Relaxed structures: amorphous Pb48Ge17Te35 oxide

A learned potential made each cell by melting and quenching, and DFT then relaxed it at 0 K.

A cell of the glass, with its volume free (Ge7O61Pb19Te14), relaxed in r2SCAN+rVV10:
101
Lattice="12.2517 0 0 0 12.2517 0 0 0 12.2517" pbc="T T T"
Pb 1.517 11.127 0.261
O 8.994 2.74 0.566
O 5.433 5.314 0.605
Te 10.29 9.381 0.629
O 9.337 11.17 0.633
Pb 11.144 1.884 0.692
O 11.41 4.444 0.958
O 3.546 10.398 1.213
O 7.928 5.964 1.278
O 5.632 7.938 1.348
Te 4.171 0.019 1.622
Te 2.584 3.016 1.616
O 2.308 0.457 1.683
Ge 6.31 6.396 1.791
O 0.23 10.224 1.936
O 4.208 2.144 2.072
Pb 9.976 6.212 2.204
Pb 3.485 8.499 2.438
Pb 6.616 9.897 2.391
O 3.178 4.549 2.585
O 9.536 1.452 2.805
Te 8.312 2.824 2.764
O 8.211 8.466 3.153
O 9.444 4.239 3.295
O 5.882 5.945 3.427
O 5.068 9.151 3.811
Te 0.298 9.694 3.783
Pb 9.379 11.441 3.85
O 2.121 9.993 4.03
Pb 5.129 3.863 4.06
Pb 1.471 5.144 4.125
O 6.992 11.517 4.165
O 0.874 2.851 4.304
O 11.935 11.306 4.544
O 9.956 6.856 4.641
O 7.909 2.717 4.734
Ge 8.829 8.204 4.767
Pb 2.259 0.718 5.116
Te 11.458 2.427 5.067
Pb 5.41 7.3 5.338
O 3.33 4.483 5.383
O 9.46 9.667 5.528
O 4.243 11.677 5.452
O 1.829 6.938 5.642
Ge 5.971 11.627 5.562
O 9.332 0.377 5.746
Pb 9.114 4.994 5.705
Ge 8.052 1.499 6.023
O 11.256 4.074 5.954
O 6.334 5.052 5.972
O 7.593 7.765 6
Pb 3.169 9.73 6.232
O 0.331 9.103 6.263
O 6.441 0.923 6.369
O 12.086 1.395 6.507
O 2.627 2.098 6.879
Te 0.484 7.322 6.86
O 6.28 10.466 6.884
Pb 11.539 11.141 6.922
O 1.678 11.553 6.867
Ge 3.258 3.718 6.969
O 8.568 2.587 7.357
O 4.917 3.432 7.634
Pb 8.152 9.404 7.564
Te 6.085 4.92 7.838
O 4.796 6.274 7.889
O 2.278 4.448 8.217
O 1.592 7.692 8.328
Pb 0.889 2.486 8.513
O 3.559 10.645 8.61
Ge 2.073 11.573 8.641
O 8.786 0.204 8.774
Te 9.573 1.875 8.871
Pb 5.566 11.521 8.876
O 0.652 10.682 9.181
O 10.88 8.063 9.368
O 2.176 0.845 9.487
O 6.342 9.475 9.478
Pb 3.286 6.212 9.643
O 8.317 2.762 9.999
O 5.195 4.666 10.152
Pb 0.709 8.766 10.254
O 10.705 5.309 10.456
Te 9.786 7.161 10.586
Pb 4.235 2.19 10.667
O 4.017 8.253 10.733
O 6.552 7.011 10.784
O 10.22 0.839 10.951
O 12.104 3.015 11.038
Te 9.131 11.544 10.97
Te 5.75 8.717 11.146
Te 6.572 5.034 11.376
O 7.595 0.388 11.483
Te 12.189 4.801 11.547
O 11.294 10.186 11.529
Ge 7.86 2.138 11.621
O 8.924 8.798 11.639
O 6.334 2.927 11.893
O 4.383 0.329 12.053
O 2.962 3.426 12.083
O 10.976 7.38 12.081

A cell of the glass, with its volume free (Ge7O61Pb19Te14), relaxed in r2SCAN+rVV10:
101
Lattice="12.1333 0 0 0 12.1333 0 0 0 12.1333" pbc="T T T"
Ge 10.197 2.371 0.03
Pb 3.282 2.593 0.011
Pb 6.849 3.551 0.037
O 2.043 4.74 0.162
Pb 9.355 11.187 0.207
O 6.358 9.003 0.325
O 10.72 0.852 0.748
O 2.865 7.894 0.652
O 6.062 1.429 0.816
O 4.983 4.992 0.886
O 9.337 3.508 1.127
O 2.049 1.165 1.471
O 0.463 8.901 1.499
O 6.647 11.184 1.841
Ge 1.738 7.73 1.963
Te 5.924 9.252 2.119
O 11.699 3.208 2.275
O 0.822 6.281 2.298
O 6.144 7.153 2.373
O 10.058 10.542 2.444
Ge 5.334 5.56 2.513
Te 5.963 0.791 2.566
Pb 1.841 4.3 2.626
O 4.372 11.752 2.665
Pb 11.638 0.683 2.804
O 4.365 2.096 2.811
Pb 10.859 8.329 2.773
O 1.89 11.027 2.898
Te 10.048 3.677 3.001
O 7.611 9.067 2.989
Te 2.884 0.782 3.085
O 6.653 4.641 3.225
O 9.46 1.955 3.428
O 3.842 5.521 3.442
O 2.534 8.325 3.445
Te 8.759 10.73 3.91
Pb 7.872 6.911 4.111
O 0.116 9.267 4.43
Te 1.882 9.886 4.417
O 10.277 11.805 4.821
O 1.71 4.869 4.928
O 9.278 9.277 4.927
O 11.104 3.339 4.979
Pb 6.3 3.52 5.237
O 6.003 6.756 5.32
O 0.876 11.631 5.4
Te 3.224 5.758 5.528
O 5.052 1.174 5.551
O 7.519 11.893 5.83
Pb 9.463 1.602 5.985
O 4.182 4.144 5.993
Pb 2.776 2.08 6.291
O 10.025 5.644 6.254
Te 11.468 10.94 6.266
Te 11.522 4.5 6.424
Te 6.021 0.219 6.855
Ge 6.332 6.846 7.024
O 11.146 0.41 7.211
O 7.051 4.961 7.253
O 2.361 5.777 7.382
O 7.993 7.388 7.361
O 6.863 1.797 7.534
O 5.595 8.543 7.505
O 0.86 9.924 7.522
O 10.647 3.437 7.717
O 1.416 3.148 7.896
Pb 8.503 9.51 8.004
Te 2.668 10.319 7.981
O 3.741 1.125 8.106
O 5.047 6.158 8.137
Pb 9.029 5.609 8.303
Pb 0.575 7.545 8.45
Te 5.489 4.334 8.63
Ge 2.109 4.573 8.664
O 2.736 8.672 8.885
Pb 11.953 1.914 9.23
O 10.142 8.417 9.18
Te 8.027 1.751 9.33
O 4.766 10.443 9.289
O 7.943 12.038 9.293
Te 5.203 8.628 9.369
O 2.015 11.459 9.36
O 3.624 4.288 9.55
O 0.931 5.432 9.632
Ge 3.024 0.811 9.668
O 7.091 8.814 9.81
O 6.417 4.92 10.132
O 6.402 2.031 10.236
O 1.893 1.951 10.369
O 0.299 8.108 10.713
Ge 10.791 8.816 10.764
O 4.021 0.497 11.051
O 11.312 3.223 11.146
O 8.825 1.73 11.223
O 11.207 10.484 11.204
Pb 6.068 11.787 11.157
Pb 3.628 6.134 11.518
Pb 7.679 7.402 11.588
Pb 0.005 5.361 11.746
Pb 1.411 9.931 11.806
O 9.645 8.383 12.044

A cell of the glass, with its volume free (Ge6O59Pb19Te14), relaxed in r2SCAN+rVV10:
98
Lattice="12.0452 0 0 0 12.0452 0 0 0 12.0452" pbc="T T T"
Pb 3.694 3.325 0.234
Te 7.107 0.869 0.303
O 5.163 11.965 0.319
Ge 0.707 0.16 0.419
O 8.53 2.212 0.428
Te 4.911 6.739 0.382
Te 7.038 9.537 1.218
Pb 10.989 9.1 1.303
O 10.335 6.873 1.562
O 5.582 8.387 1.648
O 3.484 7.073 1.674
O 1.119 8.31 1.75
O 5.096 4.479 1.844
O 7.772 6.219 1.861
Te 1.645 6.413 1.905
O 6.679 1.173 2.112
O 0.525 0.214 2.164
O 2.489 4.42 2.172
O 8.535 8.941 2.176
Pb 7.43 3.909 2.276
Pb 4.721 0.008 2.686
Te 9.096 6.784 3.094
O 6.444 10.327 3.133
O 4.019 2.313 3.238
Te 1.066 1.824 3.336
Te 4.024 4.154 3.4
O 9.381 4.939 3.558
O 1.818 6.739 3.732
O 11.355 1.929 3.915
Pb 1.888 9.158 3.939
Pb 8.289 11.275 4.082
Pb 5.282 8.506 4.19
O 11.681 9.026 4.241
O 6.144 4.25 4.308
O 7.143 7.005 4.464
O 1.617 0.427 4.557
Pb 9.715 3.117 4.929
O 1.554 3.162 4.924
O 4.351 10.807 5.22
Ge 6.358 5.703 5.331
O 11.05 11.437 5.449
O 9.171 9.516 5.473
O 6.822 0.043 5.634
Ge 0.569 0.112 5.943
O 4.864 6.462 5.886
Te 10.986 9.563 5.892
Pb 2.668 5.864 5.998
O 2.26 8.245 6.125
O 6.475 9.36 6.165
Pb 6.543 2.588 6.338
O 11.17 4.136 6.326
Ge 0.6 3.218 6.399
Te 5.565 10.998 6.583
O 7.107 5.039 6.783
O 0.209 1.546 6.895
O 4.249 3.92 6.89
O 1.186 10.948 7.008
O 8.757 2.464 7.213
Te 7.948 8.372 7.339
O 1.64 3.773 7.728
Te 2.517 8.712 7.942
O 4.301 9.222 7.914
Te 3.385 2.759 8.064
O 8.026 10.006 8.245
Pb 9.545 4.881 8.331
O 2.84 6.843 8.34
O 9.715 7.728 8.316
O 5.499 2.21 8.525
Pb 5.547 5.662 8.475
O 10.204 0.182 8.602
Ge 9.359 1.689 8.654
O 6.785 7.676 8.719
O 11.196 9.895 9.187
Pb 0.379 11.751 9.165
Te 11.258 7.829 9.496
O 7.877 1.334 9.623
O 10.232 2.939 9.553
O 7.253 4.28 9.615
O 3.441 3.68 9.674
Ge 6.689 2.658 9.768
Pb 5.816 9.376 9.931
O 10.909 5.953 9.965
Pb 1.871 5.652 10.053
Pb 9.285 10.643 10.057
O 2.947 10.298 10.334
Pb 3.846 0.321 10.622
O 1.491 7.963 11.001
O 10.335 8.33 11.096
O 4.373 8.043 11.162
O 6.032 2.28 11.408
O 11.338 0.694 11.566
O 3.655 5.508 11.557
Pb 8.832 6.564 11.683
O 7.386 8.416 11.659
Pb 10.562 2.801 11.794
Te 2.411 9.322 11.874
O 2.192 0.96 12.006
O 0.78 10.472 11.965

A cell of the glass, with its volume free (Ge7O61Pb19Te14), relaxed in r2SCAN+rVV10:
101
Lattice="12.111 0 0 0 12.111 0 0 0 12.111" pbc="T T T"
O 5.342 6.954 0.088
O 6.287 2.064 0.652
O 0.928 4.594 0.966
O 10.2 10.033 1.007
Pb 4.928 9.096 1.13
O 8.659 0.839 1.18
Te 1.275 2.709 1.246
Te 6.632 6.144 1.188
O 3.131 2.877 1.526
O 8.483 3.649 1.554
O 1.924 0.551 1.666
Pb 10.806 0.508 1.828
O 2.912 8.348 1.828
O 5.529 4.813 1.91
Te 2.414 6.515 1.894
Te 3.773 0.558 2.03
Te 7.545 2.079 2.036
Pb 1.348 10.136 2.038
Pb 9.705 7.96 2.245
O 3.62 10.823 2.39
Pb 10.574 4.425 2.47
O 0.641 6.982 2.571
O 5.824 7.514 2.615
O 8.325 9.571 3.091
O 10.595 2.326 3.275
O 3.025 6.129 3.615
O 10.691 11.399 3.714
O 3.975 1.053 3.86
O 8.014 7.012 4.033
O 7.991 0.043 4.079
O 10.88 8.401 4.097
Pb 4.753 4.67 4.178
Ge 0.347 7.691 4.21
Te 6.387 8.024 4.446
Te 9.07 10.699 4.419
O 1.476 9.027 4.508
O 7.389 4.286 4.582
O 10.17 5.217 4.699
O 1.352 0.21 5.004
Ge 8.479 5.561 4.993
Ge 2.929 0.846 5.295
O 5.582 6.572 5.283
Pb 11.23 1.828 5.371
Pb 7.422 2.21 5.51
O 0.644 6.698 5.621
O 2.969 2.527 5.779
Pb 0.309 10.445 5.806
O 0.446 3.689 6.092
O 7.404 8.675 6.224
Pb 2.713 7.541 6.378
O 3.886 12.003 6.453
O 9.283 2.989 6.697
O 8.519 6.127 6.668
Pb 11.258 5.453 6.794
O 5.8 3.035 6.93
Pb 6.634 11.032 6.902
Ge 1.912 3.306 6.986
O 2.078 9.794 7.162
O 9.424 0.419 7.281
Ge 8.454 7.825 7.337
O 2.923 4.716 7.383
Ge 3.466 10.707 7.629
O 10.044 8.358 7.718
O 4.928 9.783 7.802
O 1.781 2.227 8.319
Pb 6.745 5.094 8.265
O 6.134 0.685 8.406
Te 9.311 2.019 8.389
Te 4.934 2.145 8.354
O 1.959 6.997 8.593
O 8.034 10.437 8.621
Te 9.852 10.885 8.639
O 11.081 2.476 8.722
Ge 3.109 5.71 8.9
O 4.751 6.322 8.861
O 7.693 7.393 8.883
O 3.046 11.613 9.112
O 8.828 4.803 9.562
Pb 0.535 1.109 9.703
O 5.944 3.102 9.654
O 9.712 0.252 9.844
Pb 5.571 8.288 9.825
Pb 9.67 7.161 10.118
O 2.772 4.774 10.332
O 10.075 9.776 10.343
Te 1.446 8.78 10.553
O 3.332 9.097 10.626
Pb 6.851 0.747 10.738
O 4.397 1.204 10.759
Pb 0.596 5.105 10.866
O 5.472 10.88 10.854
Te 3.723 11.538 10.913
Te 8.665 4.064 11.305
O 1.145 2.429 11.503
O 6.999 4.984 11.583
O 1.244 7.246 11.633
Pb 4.611 3.685 11.753
O 8.284 8.368 11.832
O 1.163 10.108 11.847
Te 8.891 10.138 11.812
O 9.849 5.292 12.039

A cell of the glass, with its volume free (Ge7O62Pb20Te14), relaxed in r2SCAN+rVV10:
103
Lattice="12.249 0 0 0 12.249 0 0 0 12.249" pbc="T T T"
O 6.959 7.483 0.021
O 11.816 9.246 0.28
Ge 3.633 10.231 0.339
O 4.398 11.835 0.421
O 0.971 0.183 0.542
Pb 10.057 4.51 0.451
Ge 0.51 10.646 0.821
Te 11.589 1.093 0.938
O 0.878 2.897 0.927
Te 8.523 7.661 1.016
O 9.078 1.259 1.061
O 11.993 5.505 1.16
Pb 4.902 7.204 1.179
Pb 6.536 10.972 1.223
Te 5.988 3.712 1.258
O 11.078 11.492 1.409
Pb 3.137 1.354 1.585
O 2.358 5.077 1.632
O 8.818 5.958 1.753
Pb 0.981 7.758 2.007
O 3.805 9.536 1.963
O 5.08 2.445 2.282
O 7.607 3.234 2.293
Te 0.738 4.309 2.28
Ge 8.081 1.529 2.509
O 10.592 3.661 2.517
O 5.782 5.146 2.533
O 0.956 10.278 2.506
O 7.221 7.886 2.624
O 6.84 0.371 2.781
O 11.828 1.225 2.933
O 8.812 10.105 2.998
O 11.246 8.275 3.166
Pb 11.012 10.673 3.629
Ge 10.706 2.403 3.701
Pb 2.897 10.57 3.695
O 0.532 6.182 3.808
O 9.164 1.524 3.911
Pb 7.567 5.512 3.95
Te 7.736 9.051 4.102
O 3.405 3.27 4.185
Te 11.005 6.795 4.315
Pb 5.436 2.247 4.525
O 2.122 8.626 4.558
Pb 3.07 5.65 4.71
O 8.929 7.777 4.75
O 3.751 0.797 4.877
O 6.105 6.886 5.05
O 11.273 3.096 5.17
Te 2.421 2.301 5.499
O 11.563 7.516 5.958
O 1.876 4.163 6.065
O 8.89 10.333 6.128
O 10.931 0.513 6.266
Te 1.97 8.779 6.455
O 4.654 5.108 6.571
O 3.675 9.564 6.624
O 2.213 6.924 6.747
Pb 8.593 0.417 6.751
O 3.692 2.372 6.925
Te 5.675 6.668 6.905
Te 11.489 2.166 6.987
Pb 4.223 11.908 7.036
Pb 0.137 5.812 7.305
O 9.727 2.643 7.432
Te 7.879 9.365 7.445
O 7.263 5.813 7.467
O 1.936 12.227 7.473
Pb 11.147 10.225 7.586
O 6.959 10.825 8.079
Pb 3.171 4.186 8.161
Pb 7.898 3.746 8.461
O 9.359 9.047 8.565
O 9.709 11.833 8.625
O 11.711 1.572 8.991
O 2.271 8.852 9.037
O 0.047 7.124 9.084
O 9.444 5.278 9.203
O 5.077 6.671 9.213
Te 1.889 0.097 9.371
Pb 4.548 9.197 9.386
O 3.606 11.53 9.503
O 2.541 1.829 9.65
O 5.095 3.804 9.554
Ge 10.371 0.758 9.748
O 11.969 9.766 9.766
Te 8.387 6.614 9.94
Te 0.896 8.338 10.214
Ge 5.384 5.367 10.317
O 9.034 1.782 10.393
Pb 4.868 1.567 10.483
O 7.191 5.218 10.586
Pb 10.06 10.043 11.216
O 10.91 12.171 11.186
O 9.467 6.801 11.506
O 4.488 9.04 11.638
Pb 2.396 4.26 11.672
O 7.772 11.638 11.694
Ge 8.129 1.083 11.769
O 4.482 5.555 11.801
O 1.962 10.196 12.039
O 6.732 2.058 12.061
O 3.81 2.631 12.167

A cell of the glass, with its volume free (Ge7O61Pb19Te14), relaxed in r2SCAN+rVV10:
101
Lattice="12.0691 0 0 0 12.0691 0 0 0 12.0691" pbc="T T T"
Pb 2.766 9.198 0.206
Pb 9.716 4.182 0.374
O 7.43 9.817 0.536
Pb 6.15 6.921 0.563
O 10.479 7.289 0.598
O 11.377 10.977 0.554
Te 9.983 0.409 0.809
O 6.733 0.518 1.059
O 7.62 5.048 1.146
O 4.706 10.673 1.431
O 4.536 5.261 1.538
O 9.156 2.122 1.685
O 1.3 0.589 1.809
O 3.625 7.897 1.944
Te 6.519 10.965 1.875
O 1.362 9.68 2.001
Ge 0.347 11.208 2.024
Pb 3.48 0.914 2.189
Pb 11.996 5.847 2.319
Pb 9.575 8.806 2.328
O 10.869 0.301 2.514
Pb 5.707 3.581 2.607
Ge 3.765 6.336 2.663
O 7.971 7.36 2.736
O 9.886 5.103 2.766
Ge 8.227 5.634 2.781
Pb 12.02 2.388 2.878
O 2.459 2.916 3.155
O 11.617 7.828 3.19
O 8.367 0 3.512
Te 8.276 1.897 3.485
O 2.369 5.625 3.458
Ge 0.719 8.981 3.815
Pb 4.204 9.396 3.835
O 0.03 10.637 3.779
O 7.214 4.744 3.912
O 4.985 6.817 3.88
O 2.843 11.558 3.934
O 5.349 0.899 3.959
O 9.834 2.207 4.452
O 0.1 4.845 4.532
O 2.271 8.518 4.513
O 4.496 4.169 4.575
Te 2.576 4.055 4.651
O 0.554 1.249 4.773
O 9.433 9.316 4.793
Pb 10.115 11.627 4.949
Te 1.851 0.068 5.418
O 7.335 1.754 5.579
O 10.028 6.659 5.627
O 0.057 8.734 5.64
Te 5.059 6.28 5.715
Te 5.572 1.04 5.785
Ge 11.227 5.372 5.878
Ge 10.417 8.367 5.882
O 3.059 1.393 5.955
O 3.246 5.952 6.105
O 4.867 8.127 6.127
O 5.611 11.153 6.111
Te 7.061 9.798 6.165
Pb 7.893 3.864 6.704
O 8.279 11.109 6.717
O 10.301 4.202 6.804
Pb 1.967 7.783 6.8
Pb 11.158 2.075 6.973
O 0.256 6.096 7.152
O 0.932 3.498 7.482
O 10.052 8.747 7.571
O 7.008 9.005 7.849
O 8.791 2.129 7.939
Pb 3.14 2.547 8.168
O 6.054 4.594 8.421
Pb 9.488 10.808 8.63
O 4.171 0.387 8.746
O 1.495 0.923 8.67
Te 0.426 4.809 8.748
Pb 9.097 7.186 8.933
Pb 5.113 7.881 8.882
Te 2.926 11.055 9.026
O 2.104 5.517 9.144
O 11.06 1.785 9.328
O 4.281 9.833 9.618
Te 8.689 1.987 9.8
O 6.743 2.105 9.804
O 11.102 6.867 9.971
O 7.369 11.163 10.022
O 8.903 3.779 10.248
O 9.147 9.105 10.246
Te 0.554 1.379 10.322
O 1.21 3.168 10.321
Te 5.94 4.254 10.251
O 4.3 3.302 10.434
O 6.608 8.164 10.554
Pb 5.516 0.396 10.735
O 4.925 5.913 10.747
Ge 7.54 9.617 10.812
O 2.369 11.35 10.773
Pb 2.8 4.954 11.323
Te 11.56 8.083 11.342
O 1.155 7.35 11.826
O 11.006 1.747 12.065
